Relaxed structures from a DFT study of an adlayer of atomic B on Rh(211)

They can include metastable forms and reference structures, such as a clean host or a free molecule. Learned potentials proposed many of the starting structures, and made any amorphous part.

A slab (B24Rh72), relaxed in rev-vdW-DF2 with the first 36 atoms held:
96
Lattice="10.4379 0 0 -2.0876 10.227 0 0 0 25" pbc="T T F"
Rh 9.394 0.852 6
Rh 7.307 2.557 6
Rh 5.219 4.261 6
Rh 3.131 5.966 6
Rh 1.044 7.67 6
Rh -1.044 9.375 6
Rh 3.479 0 6.778
Rh 1.392 1.704 6.778
Rh -0.696 3.409 6.778
Rh 7.654 5.114 6.778
Rh 5.567 6.818 6.778
Rh 3.479 8.523 6.778
Rh 5.915 0.852 7.556
Rh 3.827 2.557 7.556
Rh 1.74 4.261 7.556
Rh -0.348 5.966 7.556
Rh 8.002 7.67 7.556
Rh 5.915 9.375 7.556
Rh 0 0 8.334
Rh 8.35 1.704 8.334
Rh 6.263 3.409 8.334
Rh 4.175 5.114 8.334
Rh 2.088 6.818 8.334
Rh 0 8.523 8.334
Rh 2.436 0.852 9.112
Rh 0.348 2.557 9.112
Rh 8.698 4.261 9.112
Rh 6.611 5.966 9.112
Rh 4.523 7.67 9.112
Rh 2.436 9.375 9.112
Rh 6.959 0 9.89
Rh 4.871 1.704 9.89
Rh 2.783 3.409 9.89
Rh 0.696 5.114 9.89
Rh -1.392 6.818 9.89
Rh 6.959 8.523 9.89
Rh 9.384 0.846 10.647
Rh 7.304 2.54 10.648
Rh 5.209 4.258 10.639
Rh 3.123 5.954 10.638
Rh 1.039 7.652 10.637
Rh -1.058 9.359 10.647
Rh 1.354 1.66 11.417
Rh 9.725 3.385 11.43
Rh 7.625 5.078 11.393
Rh 5.534 6.772 11.428
Rh 3.456 8.492 11.413
Rh 1.347 10.175 11.406
Rh 3.783 2.562 12.248
Rh 5.902 0.926 12.265
Rh 1.68 4.19 12.258
Rh -0.402 5.895 12.261
Rh 8.004 7.613 12.282
Rh 5.992 9.373 12.29
Rh 0.087 0.077 13.073
Rh 8.453 1.83 13.094
Rh 6.35 3.54 13.076
Rh 4.217 5.173 13.091
Rh 2.154 6.884 13.076
Rh 0.051 8.576 13.07
B 4.145 9.337 13.187
B 3.771 0.75 13.269
B 6.25 7.258 13.324
B 1.916 1.951 13.368
B 7.854 5.465 13.392
B -0.566 3.629 13.475
B 2.434 5.159 14.075
B 0.417 6.842 14.084
Rh 4.467 7.619 14.317
Rh 2.368 9.277 14.27
B 4.9 3.912 14.561
B -1.232 8.783 14.642
B 9.055 0.402 14.71
B 6.843 2.337 14.702
Rh 4.839 1.829 14.799
Rh 2.667 3.271 14.778
Rh 0.496 4.858 14.755
Rh 6.268 5.662 14.786
Rh 8.937 6.631 14.763
Rh 2.222 0.459 14.893
Rh 6.973 0.17 14.959
Rh 8.34 3.908 15.014
Rh 7.078 8.556 14.993
Rh 0.005 2.115 15.147
B -1.883 10.219 15.246
B 8.348 1.842 15.318
B 4.298 0.22 16.221
B 4.703 8.353 16.322
B 3.416 9.347 16.273
B 5.977 7.361 16.428
B 3.252 1.479 16.476
B 7.355 6.494 16.494
B 8.629 5.485 16.637
B 1.969 2.446 16.667
B 0.728 3.475 16.699
B -0.549 4.473 16.687

A slab (B24Rh72), relaxed in rev-vdW-DF2 with the first 36 atoms held:
96
Lattice="10.4379 0 0 -2.0876 10.227 0 0 0 25" pbc="T T F"
Rh 9.394 0.852 6
Rh 7.307 2.557 6
Rh 5.219 4.261 6
Rh 3.131 5.966 6
Rh 1.044 7.67 6
Rh -1.044 9.375 6
Rh 3.479 0 6.778
Rh 1.392 1.704 6.778
Rh -0.696 3.409 6.778
Rh 7.654 5.114 6.778
Rh 5.567 6.818 6.778
Rh 3.479 8.523 6.778
Rh 5.915 0.852 7.556
Rh 3.827 2.557 7.556
Rh 1.74 4.261 7.556
Rh -0.348 5.966 7.556
Rh 8.002 7.67 7.556
Rh 5.915 9.375 7.556
Rh 0 0 8.334
Rh 8.35 1.704 8.334
Rh 6.263 3.409 8.334
Rh 4.175 5.114 8.334
Rh 2.088 6.818 8.334
Rh 0 8.523 8.334
Rh 2.436 0.852 9.112
Rh 0.348 2.557 9.112
Rh 8.698 4.261 9.112
Rh 6.611 5.966 9.112
Rh 4.523 7.67 9.112
Rh 2.436 9.375 9.112
Rh 6.959 0 9.89
Rh 4.871 1.704 9.89
Rh 2.783 3.409 9.89
Rh 0.696 5.114 9.89
Rh -1.392 6.818 9.89
Rh 6.959 8.523 9.89
Rh 9.379 0.848 10.64
Rh 7.306 2.541 10.64
Rh 5.21 4.254 10.633
Rh 3.122 5.953 10.637
Rh 1.033 7.658 10.637
Rh -1.049 9.365 10.633
Rh 1.363 1.663 11.413
Rh 9.717 3.378 11.406
Rh 7.62 5.077 11.414
Rh 5.535 6.777 11.422
Rh 3.448 8.484 11.401
Rh 1.357 10.188 11.422
Rh 5.907 0.913 12.273
Rh 3.782 2.556 12.278
Rh 1.682 4.192 12.279
Rh -0.405 5.895 12.279
Rh 8.01 7.626 12.279
Rh 5.976 9.38 12.273
Rh 0.078 0.084 13.043
Rh 6.329 3.501 13.043
Rh 8.474 1.856 13.119
Rh 4.248 5.175 13.057
Rh 2.153 6.899 13.085
Rh 0.046 8.607 13.057
B 4.105 9.289 13.183
B 3.862 0.763 13.297
B 6.237 7.348 13.297
B 1.721 2.076 13.398
B -0.47 3.685 13.421
B 7.952 5.512 13.399
B 2.519 5.214 14.11
B 0.428 6.92 14.109
Rh 4.454 7.568 14.323
Rh 2.349 9.288 14.322
B 4.767 3.979 14.639
B -1.23 8.875 14.64
B 9.029 0.588 14.709
B 7.121 2.147 14.709
Rh 7.018 0.073 14.833
Rh 2.715 3.305 14.787
Rh 0.547 4.932 14.761
Rh 8.958 6.729 14.789
Rh 2.218 0.502 14.863
Rh 4.955 1.855 14.943
Rh 6.312 5.683 14.863
Rh 7.089 8.635 14.941
Rh 0.093 2.194 14.968
Rh 8.394 3.939 14.968
B 0.161 0.092 15.215
B 6.321 3.585 15.215
B 4.109 0.357 16.295
B 5.785 7.51 16.293
B 4.52 8.522 16.308
B 3.266 9.547 16.309
B 3.086 1.639 16.471
B 7.245 6.764 16.474
B 1.795 2.612 16.639
B 0.511 3.6 16.63
B -0.755 4.636 16.631
B 8.457 5.695 16.642

A slab (B24Rh72), relaxed in rev-vdW-DF2 with the first 36 atoms held:
96
Lattice="10.4379 0 0 -2.0876 10.227 0 0 0 25" pbc="T T F"
Rh 9.394 0.852 6
Rh 7.307 2.557 6
Rh 5.219 4.261 6
Rh 3.131 5.966 6
Rh 1.044 7.67 6
Rh -1.044 9.375 6
Rh 3.479 0 6.778
Rh 1.392 1.704 6.778
Rh -0.696 3.409 6.778
Rh 7.654 5.114 6.778
Rh 5.567 6.818 6.778
Rh 3.479 8.523 6.778
Rh 5.915 0.852 7.556
Rh 3.827 2.557 7.556
Rh 1.74 4.261 7.556
Rh -0.348 5.966 7.556
Rh 8.002 7.67 7.556
Rh 5.915 9.375 7.556
Rh 0 0 8.334
Rh 8.35 1.704 8.334
Rh 6.263 3.409 8.334
Rh 4.175 5.114 8.334
Rh 2.088 6.818 8.334
Rh 0 8.523 8.334
Rh 2.436 0.852 9.112
Rh 0.348 2.557 9.112
Rh 8.698 4.261 9.112
Rh 6.611 5.966 9.112
Rh 4.523 7.67 9.112
Rh 2.436 9.375 9.112
Rh 6.959 0 9.89
Rh 4.871 1.704 9.89
Rh 2.783 3.409 9.89
Rh 0.696 5.114 9.89
Rh -1.392 6.818 9.89
Rh 6.959 8.523 9.89
Rh 9.394 0.828 10.631
Rh 7.311 2.558 10.625
Rh 5.205 4.243 10.637
Rh 3.132 5.975 10.633
Rh -1.035 9.355 10.633
Rh 1.024 7.636 10.659
Rh 1.375 1.666 11.399
Rh 7.636 5.082 11.381
Rh 5.571 6.793 11.403
Rh 1.367 10.216 11.426
Rh 9.705 3.337 11.467
Rh 3.449 8.568 11.459
Rh 3.912 2.572 12.244
Rh 5.899 0.812 12.299
Rh 1.743 4.314 12.277
Rh 7.971 7.613 12.327
Rh 5.876 9.338 12.27
Rh -0.39 5.896 12.353
Rh 0.076 0.063 13.038
Rh 8.339 1.625 13.046
Rh 6.417 3.502 13.043
B 4.301 7.452 12.955
Rh 4.294 5.195 13.131
Rh 2.214 6.914 13.114
Rh 0.127 8.531 13.114
B 2.359 9.637 13.11
B 1.973 2.507 13.192
B -0.088 3.962 13.345
B 7.989 5.635 13.345
B 6.072 7.159 13.411
Rh 2.59 0.742 14.02
B -1.594 8.701 14.18
B 5.094 3.91 14.626
B 9.341 0.462 14.651
Rh 5.1 1.765 14.686
Rh 0.318 2.264 14.718
B 7.115 2.469 14.696
Rh 8.679 4.021 14.74
Rh 2.988 3.419 14.837
B 2.995 5.472 14.828
Rh 6.442 5.604 14.841
B 0.615 7.303 14.764
Rh 6.847 8.558 14.766
Rh 9.026 6.793 14.861
Rh 0.853 5.181 14.978
Rh 4.306 7.255 15.027
Rh 2.121 9.019 15.065
B 8.72 1.979 15.191
Rh 7.287 0.405 15.345
B 2.189 6.9 15.301
B 3.538 0.802 15.94
B 5.21 0.274 16.134
B 2.291 1.845 16.183
B 4.005 9.046 16.243
B 1.219 3.048 16.475
B 5.498 8.358 16.478
B -0.023 4.088 16.615
B 9.138 5.091 16.577
B 7.862 6.111 16.599
B 6.664 7.202 16.552

A slab (B24Rh72), relaxed in rev-vdW-DF2 with the first 36 atoms held:
96
Lattice="10.4379 0 0 -2.0876 10.227 0 0 0 25" pbc="T T F"
Rh 9.394 0.852 6
Rh 7.307 2.557 6
Rh 5.219 4.261 6
Rh 3.131 5.966 6
Rh 1.044 7.67 6
Rh -1.044 9.375 6
Rh 3.479 0 6.778
Rh 1.392 1.704 6.778
Rh -0.696 3.409 6.778
Rh 7.654 5.114 6.778
Rh 5.567 6.818 6.778
Rh 3.479 8.523 6.778
Rh 5.915 0.852 7.556
Rh 3.827 2.557 7.556
Rh 1.74 4.261 7.556
Rh -0.348 5.966 7.556
Rh 8.002 7.67 7.556
Rh 5.915 9.375 7.556
Rh 0 0 8.334
Rh 8.35 1.704 8.334
Rh 6.263 3.409 8.334
Rh 4.175 5.114 8.334
Rh 2.088 6.818 8.334
Rh 0 8.523 8.334
Rh 2.436 0.852 9.112
Rh 0.348 2.557 9.112
Rh 8.698 4.261 9.112
Rh 6.611 5.966 9.112
Rh 4.523 7.67 9.112
Rh 2.436 9.375 9.112
Rh 6.959 0 9.89
Rh 4.871 1.704 9.89
Rh 2.783 3.409 9.89
Rh 0.696 5.114 9.89
Rh -1.392 6.818 9.89
Rh 6.959 8.523 9.89
Rh 9.378 0.849 10.635
Rh 7.307 2.541 10.635
Rh 5.211 4.254 10.634
Rh 3.12 5.949 10.64
Rh 1.03 7.656 10.64
Rh -1.049 9.366 10.634
Rh 1.366 1.662 11.419
Rh 9.718 3.38 11.39
Rh 7.618 5.08 11.419
Rh 5.535 6.776 11.434
Rh 3.442 8.476 11.399
Rh 1.358 10.188 11.433
Rh 5.91 0.928 12.257
Rh 3.786 2.564 12.271
Rh 1.672 4.182 12.287
Rh -0.412 5.884 12.287
Rh 8.019 7.631 12.271
Rh 5.991 9.385 12.257
Rh 0.081 0.08 13.039
Rh 6.326 3.504 13.039
Rh 8.485 1.869 13.103
Rh 4.244 5.166 13.069
Rh 2.128 6.867 13.084
Rh 0.039 8.601 13.069
B 4.131 9.32 13.145
B 3.76 0.793 13.32
B 6.289 7.252 13.32
B 1.803 2.005 13.412
B -0.46 3.697 13.405
B 7.867 5.575 13.412
B 2.51 5.184 14.12
B 0.402 6.904 14.119
Rh 4.448 7.58 14.252
Rh 2.364 9.282 14.252
B 9.035 0.588 14.68
B 7.12 2.151 14.68
B 4.765 3.973 14.661
B -1.234 8.871 14.661
Rh 7.033 0.09 14.83
Rh 2.741 3.277 14.803
Rh 0.551 4.936 14.774
Rh 8.926 6.749 14.803
Rh 2.243 0.488 14.909
Rh 4.961 1.81 14.904
Rh 0.106 2.176 14.941
Rh 8.375 3.946 14.942
Rh 6.293 5.703 14.909
Rh 7.046 8.632 14.903
B 0.15 0.081 15.214
B 6.313 3.571 15.214
B 3.839 8.961 16.119
B 5.224 8.066 16.221
B 2.684 10.138 16.221
B 3.619 1.036 16.547
B 6.557 7.161 16.547
B 2.393 2.087 16.648
B 1.155 3.125 16.6
B -0.183 4.035 16.591
B 9.096 5.164 16.601
B 7.831 6.169 16.648

A slab (B25Rh72), relaxed in rev-vdW-DF2 with the first 36 atoms held:
97
Lattice="10.4379 0 0 -2.0876 10.227 0 0 0 25" pbc="T T F"
Rh 9.394 0.852 6
Rh 7.307 2.557 6
Rh 5.219 4.261 6
Rh 3.131 5.966 6
Rh 1.044 7.67 6
Rh -1.044 9.375 6
Rh 3.479 0 6.778
Rh 1.392 1.704 6.778
Rh -0.696 3.409 6.778
Rh 7.654 5.114 6.778
Rh 5.567 6.818 6.778
Rh 3.479 8.523 6.778
Rh 5.915 0.852 7.556
Rh 3.827 2.557 7.556
Rh 1.74 4.261 7.556
Rh -0.348 5.966 7.556
Rh 8.002 7.67 7.556
Rh 5.915 9.375 7.556
Rh 0 0 8.334
Rh 8.35 1.704 8.334
Rh 6.263 3.409 8.334
Rh 4.175 5.114 8.334
Rh 2.088 6.818 8.334
Rh 0 8.523 8.334
Rh 2.436 0.852 9.112
Rh 0.348 2.557 9.112
Rh 8.698 4.261 9.112
Rh 6.611 5.966 9.112
Rh 4.523 7.67 9.112
Rh 2.436 9.375 9.112
Rh 6.959 0 9.89
Rh 4.871 1.704 9.89
Rh 2.783 3.409 9.89
Rh 0.696 5.114 9.89
Rh -1.392 6.818 9.89
Rh 6.959 8.523 9.89
Rh 9.373 0.838 10.646
Rh 7.311 2.565 10.62
Rh 5.203 4.243 10.646
Rh 3.13 5.962 10.631
Rh 1.027 7.651 10.638
Rh -1.05 9.368 10.634
Rh 1.345 1.67 11.43
Rh 9.718 3.378 11.404
Rh 7.627 5.081 11.413
Rh 5.523 6.766 11.416
Rh 3.435 8.474 11.392
Rh 1.372 10.188 11.434
Rh 6.004 0.886 12.238
Rh 3.818 2.582 12.275
Rh 1.707 4.287 12.257
Rh -0.415 5.9 12.285
Rh 7.947 7.596 12.338
Rh 5.914 9.332 12.282
Rh 10.429 0.015 13.037
Rh 0.034 8.576 13.048
Rh 8.465 1.839 13.106
Rh 6.348 3.51 13.057
Rh 4.242 5.179 13.084
Rh 2.153 6.924 13.128
B 4.23 0.752 13.231
B 4.007 9.178 13.226
B 1.616 2.527 13.306
B 6.098 7.307 13.335
B -0.5 3.738 13.406
B 7.913 5.466 13.425
Rh 2.325 0.775 14.143
B 0.403 6.911 14.131
B 2.616 5.343 14.289
B -1.527 8.691 14.346
Rh 2.301 9.302 14.44
Rh 4.366 7.51 14.484
B 9.025 0.53 14.678
B 7.157 2.124 14.737
B 4.792 3.976 14.659
Rh 0.577 4.928 14.746
Rh 7 0.058 14.793
Rh 8.929 6.654 14.81
Rh 0.086 2.159 14.904
Rh 2.764 3.369 14.915
Rh 6.301 5.655 14.905
Rh 5.007 1.855 14.993
Rh 8.417 3.9 15.008
Rh 6.951 8.561 15.024
B 6.35 3.558 15.238
B -1.996 10.172 15.364
B 1.329 0.758 16.055
B 2.935 1.396 16.229
B 4.213 0.399 16.418
B 4.626 8.587 16.376
B 3.385 9.633 16.371
B 1.597 2.428 16.533
B 5.788 7.469 16.463
B 0.499 3.62 16.616
B -0.732 4.677 16.644
B 7.188 6.661 16.593
B 8.446 5.667 16.702

A slab (B25Rh72), relaxed in rev-vdW-DF2 with the first 36 atoms held:
97
Lattice="10.4379 0 0 -2.0876 10.227 0 0 0 25" pbc="T T F"
Rh 9.394 0.852 6
Rh 7.307 2.557 6
Rh 5.219 4.261 6
Rh 3.131 5.966 6
Rh 1.044 7.67 6
Rh -1.044 9.375 6
Rh 3.479 0 6.778
Rh 1.392 1.704 6.778
Rh -0.696 3.409 6.778
Rh 7.654 5.114 6.778
Rh 5.567 6.818 6.778
Rh 3.479 8.523 6.778
Rh 5.915 0.852 7.556
Rh 3.827 2.557 7.556
Rh 1.74 4.261 7.556
Rh -0.348 5.966 7.556
Rh 8.002 7.67 7.556
Rh 5.915 9.375 7.556
Rh 0 0 8.334
Rh 8.35 1.704 8.334
Rh 6.263 3.409 8.334
Rh 4.175 5.114 8.334
Rh 2.088 6.818 8.334
Rh 0 8.523 8.334
Rh 2.436 0.852 9.112
Rh 0.348 2.557 9.112
Rh 8.698 4.261 9.112
Rh 6.611 5.966 9.112
Rh 4.523 7.67 9.112
Rh 2.436 9.375 9.112
Rh 6.959 0 9.89
Rh 4.871 1.704 9.89
Rh 2.783 3.409 9.89
Rh 0.696 5.114 9.89
Rh -1.392 6.818 9.89
Rh 6.959 8.523 9.89
Rh 9.395 0.865 10.618
Rh 7.287 2.537 10.649
Rh 5.201 4.264 10.64
Rh 3.111 5.952 10.638
Rh 1.047 7.664 10.633
Rh -1.064 9.35 10.64
Rh 1.353 1.688 11.442
Rh 9.701 3.361 11.414
Rh 7.618 5.053 11.406
Rh 3.452 8.476 11.419
Rh 1.435 10.214 11.399
Rh 5.52 6.795 11.459
Rh 5.94 0.868 12.226
Rh 5.967 9.44 12.216
Rh 1.686 4.209 12.337
Rh -0.318 5.932 12.268
Rh 7.986 7.659 12.258
Rh 3.795 2.49 12.353
B 2.311 0.525 12.927
Rh 0.019 0.051 13.126
Rh 8.442 1.848 13.128
Rh 6.27 3.409 13.05
Rh 4.121 5.179 13.062
Rh 2.086 6.872 13.09
Rh 0.014 8.56 13.101
B 8.388 5.563 13.257
B 4.262 8.937 13.288
B 1.688 2.314 13.415
B -0.297 3.889 13.37
B 5.784 7.796 13.401
Rh 2.365 9.551 13.886
Rh 6.489 5.966 13.971
B 4.745 3.789 14.42
B 7.135 2.246 14.734
B 2.881 5.547 14.709
B 0.673 7.324 14.694
B -1.312 8.899 14.689
Rh 7.021 0.11 14.752
B 8.988 0.639 14.772
Rh 8.434 4.053 14.838
Rh -1.349 6.821 14.847
Rh 0.09 2.298 14.925
Rh 2.785 3.347 14.862
Rh 0.738 5.1 14.898
Rh 4.174 7.489 14.913
Rh 2.12 0.491 14.975
Rh 5.042 1.812 15.034
Rh 7.052 8.597 15.127
B 0.069 0.14 15.319
B 6.29 3.654 15.427
B 2.136 6.911 15.438
B 5.908 6.863 15.843
B 2.31 8.548 15.786
B 1.985 10.199 15.918
B 6.744 5.135 16.046
B 3.355 1.52 16.366
B 7.47 6.638 16.353
B 8.589 5.438 16.546
B 2.006 2.409 16.636
B 0.77 3.472 16.609
B -0.528 4.474 16.595

A slab (B25Rh72), relaxed in rev-vdW-DF2 with the first 36 atoms held:
97
Lattice="10.4379 0 0 -2.0876 10.227 0 0 0 25" pbc="T T F"
Rh 9.394 0.852 6
Rh 7.307 2.557 6
Rh 5.219 4.261 6
Rh 3.131 5.966 6
Rh 1.044 7.67 6
Rh -1.044 9.375 6
Rh 3.479 0 6.778
Rh 1.392 1.704 6.778
Rh -0.696 3.409 6.778
Rh 7.654 5.114 6.778
Rh 5.567 6.818 6.778
Rh 3.479 8.523 6.778
Rh 5.915 0.852 7.556
Rh 3.827 2.557 7.556
Rh 1.74 4.261 7.556
Rh -0.348 5.966 7.556
Rh 8.002 7.67 7.556
Rh 5.915 9.375 7.556
Rh 0 0 8.334
Rh 8.35 1.704 8.334
Rh 6.263 3.409 8.334
Rh 4.175 5.114 8.334
Rh 2.088 6.818 8.334
Rh 0 8.523 8.334
Rh 2.436 0.852 9.112
Rh 0.348 2.557 9.112
Rh 8.698 4.261 9.112
Rh 6.611 5.966 9.112
Rh 4.523 7.67 9.112
Rh 2.436 9.375 9.112
Rh 6.959 0 9.89
Rh 4.871 1.704 9.89
Rh 2.783 3.409 9.89
Rh 0.696 5.114 9.89
Rh -1.392 6.818 9.89
Rh 6.959 8.523 9.89
Rh 7.313 2.569 10.626
Rh 3.134 5.965 10.634
Rh 1.032 7.645 10.635
Rh -1.052 9.366 10.632
Rh 9.366 0.832 10.665
Rh 5.205 4.245 10.652
Rh 1.338 1.662 11.431
Rh 9.724 3.386 11.424
Rh 7.634 5.078 11.406
Rh 5.525 6.763 11.42
Rh 3.442 8.485 11.409
Rh 1.366 10.181 11.4
Rh 5.994 0.907 12.24
Rh 1.704 4.286 12.244
Rh 3.823 2.573 12.263
Rh -0.403 5.9 12.263
Rh 7.951 7.579 12.333
Rh 5.908 9.325 12.306
Rh 0.067 8.558 13.033
Rh 8.329 10.214 13.025
Rh 8.459 1.825 13.106
Rh 6.375 3.529 13.107
Rh 4.221 5.181 13.11
Rh 2.15 6.914 13.116
B 4.195 0.675 13.194
B 4.009 9.286 13.24
B 1.838 2.516 13.257
B 7.793 5.37 13.442
B 6.164 7.14 13.356
B -0.633 3.664 13.457
B 0.37 6.838 14.092
Rh 2.278 0.739 14.159
B 2.507 5.271 14.205
B -1.575 8.526 14.186
Rh 4.422 7.591 14.394
Rh 2.303 9.27 14.456
B 4.898 3.881 14.567
B 9.096 0.347 14.705
Rh 0.527 4.834 14.718
B 6.848 2.329 14.798
Rh 8.901 6.509 14.794
Rh 4.886 1.793 14.856
Rh 2.767 3.368 14.947
Rh 6.236 5.604 14.862
Rh 7.004 0.131 14.951
Rh 0.028 2.072 15.038
Rh 8.36 3.849 15.084
Rh 6.997 8.503 15.057
B 8.374 1.779 15.321
B -1.812 10.01 15.306
B 1.375 0.69 16.104
B 2.999 1.341 16.216
B 4.278 0.334 16.403
B 4.636 8.457 16.366
B 3.407 9.512 16.407
B 5.829 7.369 16.456
B 1.639 2.351 16.552
B 0.602 3.602 16.639
B 7.22 6.539 16.562
B -0.655 4.622 16.699
B 8.477 5.547 16.727

A slab (B25Rh72), relaxed in rev-vdW-DF2 with the first 36 atoms held:
97
Lattice="10.4379 0 0 -2.0876 10.227 0 0 0 25" pbc="T T F"
Rh 9.394 0.852 6
Rh 7.307 2.557 6
Rh 5.219 4.261 6
Rh 3.131 5.966 6
Rh 1.044 7.67 6
Rh -1.044 9.375 6
Rh 3.479 0 6.778
Rh 1.392 1.704 6.778
Rh -0.696 3.409 6.778
Rh 7.654 5.114 6.778
Rh 5.567 6.818 6.778
Rh 3.479 8.523 6.778
Rh 5.915 0.852 7.556
Rh 3.827 2.557 7.556
Rh 1.74 4.261 7.556
Rh -0.348 5.966 7.556
Rh 8.002 7.67 7.556
Rh 5.915 9.375 7.556
Rh 0 0 8.334
Rh 8.35 1.704 8.334
Rh 6.263 3.409 8.334
Rh 4.175 5.114 8.334
Rh 2.088 6.818 8.334
Rh 0 8.523 8.334
Rh 2.436 0.852 9.112
Rh 0.348 2.557 9.112
Rh 8.698 4.261 9.112
Rh 6.611 5.966 9.112
Rh 4.523 7.67 9.112
Rh 2.436 9.375 9.112
Rh 6.959 0 9.89
Rh 4.871 1.704 9.89
Rh 2.783 3.409 9.89
Rh 0.696 5.114 9.89
Rh -1.392 6.818 9.89
Rh 6.959 8.523 9.89
Rh 9.378 0.838 10.642
Rh 7.308 2.553 10.621
Rh 5.195 4.243 10.643
Rh 3.139 5.964 10.62
Rh 1.03 7.664 10.624
Rh -1.044 9.37 10.627
Rh 1.348 1.666 11.4
Rh 9.718 3.381 11.402
Rh 7.611 5.06 11.434
Rh 5.541 6.783 11.4
Rh 3.446 8.487 11.404
Rh 1.373 10.192 11.456
Rh 5.956 0.835 12.265
Rh 3.827 2.537 12.304
Rh 1.728 4.308 12.28
Rh -0.394 5.942 12.308
Rh 7.961 7.624 12.331
Rh 5.879 9.323 12.309
Rh 0.019 0.044 13.019
Rh 6.284 3.427 13.035
Rh 2.151 6.903 12.995
Rh 0.068 8.562 13.042
Rh 8.467 1.842 13.069
Rh 4.274 5.243 13.073
B 1.79 2.488 13.236
B -0.237 4.033 13.313
B 6.02 7.363 13.335
B 3.853 9.062 13.33
B 4.252 0.593 13.352
B 8.083 5.642 13.36
Rh 2.357 0.737 14.25
B -1.353 8.922 14.506
B 9.077 0.597 14.638
Rh 7.008 0.133 14.721
B 7.178 2.21 14.652
Rh 0.18 2.36 14.747
B 4.881 4.06 14.655
B 3.007 5.634 14.678
B 0.671 7.431 14.672
Rh 2.865 3.517 14.836
Rh 8.524 4.046 14.823
Rh 6.422 5.743 14.805
Rh -1.366 6.866 14.821
Rh 4.355 7.469 14.787
Rh 0.8 5.253 14.852
Rh 6.982 8.637 14.916
Rh 2.279 9.208 14.864
Rh 4.893 1.759 15.165
B 6.424 3.612 15.192
B 2.247 7.069 15.154
B 0.139 0.147 15.395
B 2.878 1.802 16.035
B 1.312 1.069 16.11
B 5.519 0.067 16.236
B 1.526 2.796 16.473
B -0.899 4.976 16.495
B 8.184 5.888 16.523
B 6.931 6.93 16.547
B 4.466 9.045 16.491
B 0.36 3.933 16.555
B 5.658 7.955 16.58
